Relaxed surfaces of Cu2CdGeSe2S2 (C2)

Miller indices refer to the conventional cell with roughly a = 12.2 Å, b = 5.7 Å, c = 5.7 Å, beta = 116.8°. A slab's termination, or an adsorbate's site, needn't be the most stable one. Unless it was free, the lattice is the bulk crystal's, which may come from another functional.

A (100) slab (4 Cd, 8 Cu, 4 Ge, 8 S and 8 Se atoms), relaxed in r2SCAN+rVV10 with the first 10 atoms held:
32
Lattice="5.605 0 0 0 5.6165 0 0 0 35.8017" pbc="T T F"
Ge 2.884 0.211 15.224
Cd 5.579 3.019 15.224
S 4.113 4.554 16.632
Se 1.549 1.511 16.708
Cu 5.597 0.082 17.898
Cu 2.795 3.218 17.904
Se 4.352 1.789 19.094
S 1.311 4.362 19.17
Cd 2.777 0.281 20.578
Ge 0.081 3.089 20.578
Cu 0.104 0.083 8.269
Se 4.292 1.815 8.298
S 1.453 4.077 8.459
Cd 2.831 0.174 9.819
Ge 0.093 2.965 9.869
S 1.306 1.66 11.27
Se 4.352 4.251 11.363
Cu 2.783 2.815 12.534
Cu 5.594 0.34 12.553
Se 1.55 4.527 13.74
S 4.109 1.487 13.815
S 1.306 1.812 21.987
Se 4.352 4.389 22.062
Cu 2.792 2.959 23.249
Cu 5.585 0.485 23.268
Se 1.55 4.665 24.438
S 4.108 1.639 24.532
Ge 2.896 0.334 25.933
Cd 0.028 3.126 25.982
S 4.255 4.839 27.342
Se 1.49 1.485 27.504
Cu 2.907 3.217 27.533
